Relaxed structures from a DFT study of a free-standing 0.84 nm thick (0001) film of VSi2 (P6222); 4 atomic layers

They can include metastable forms, forms that only their symmetry keeps from distorting, and reference structures, such as a clean host or a free molecule. Many lattices were held, and may come from another functional.

A bulk crystal (VSi2), relaxed in r2SCAN with the lattice free:
{"group": "P6_222", "cell": {"a": 4.533, "c": 6.322}, "sites": [["Si", "6j", 0.1625, 0.325, 0.5], ["V", "3d", 0, 0.5, "1/6"]]}

A bulk crystal (VSi2), relaxed in PBEsol with the lattice free:
{"group": "P6_222", "cell": {"a": 4.524, "c": 6.322}, "sites": [["Si", "6j", 0.1631, 0.3263, 0.5], ["V", "3d", 0, 0.5, "1/6"]]}

A bulk crystal (VSi2), relaxed in RPBE with the lattice free:
{"group": "P6_222", "cell": {"a": 4.587, "c": 6.393}, "sites": [["Si", "6j", 0.1626, 0.3252, 0.5], ["V", "3d", 0, 0.5, "1/6"]]}

A film (8 Si and 4 V atoms), relaxed in PBEsol:
12
Lattice="4.5326 0 0 2.2663 3.9254 0 0 0 21.3" pbc="T T F"
Si 3.382 0.689 7.441
Si 3.417 3.236 7.441
V 1.133 1.963 7.558
Si 1.105 0.644 9.584
V 3.399 1.963 9.624
Si 5.694 3.281 9.584
V 2.266 0 11.676
Si 4.538 1.279 11.716
Si 2.261 2.647 11.716
V 1.133 1.963 13.742
Si 3.36 0.652 13.859
Si 3.439 3.273 13.859

A film (8 Si and 4 V atoms), relaxed in r2SCAN:
12
Lattice="4.5326 0 0 2.2663 3.9254 0 0 0 21.3" pbc="T T F"
Si 3.379 0.687 7.438
Si 3.42 3.238 7.438
V 1.133 1.963 7.552
Si 1.099 0.643 9.58
V 3.399 1.963 9.625
Si 5.7 3.282 9.58
V 2.266 0 11.675
Si 4.54 1.273 11.72
Si 2.259 2.652 11.72
V 1.133 1.963 13.748
Si 3.361 0.655 13.862
Si 3.438 3.27 13.862

A film (8 Si and 4 V atoms, net moment 3.5 μB), relaxed in r2SCAN:
12
Lattice="4.5326 0 0 2.2663 3.9254 0 0 0 21.3" pbc="T T F"
Si 3.391 0.687 7.44
Si 3.408 3.239 7.44
V 1.133 1.963 7.521
Si 1.106 0.634 9.587
V 3.399 1.963 9.603
Si 5.693 3.292 9.587
V 2.266 0 11.697
Si 4.528 1.275 11.713
Si 2.271 2.65 11.713
V 1.133 1.963 13.779
Si 3.367 0.645 13.86
Si 3.432 3.28 13.86
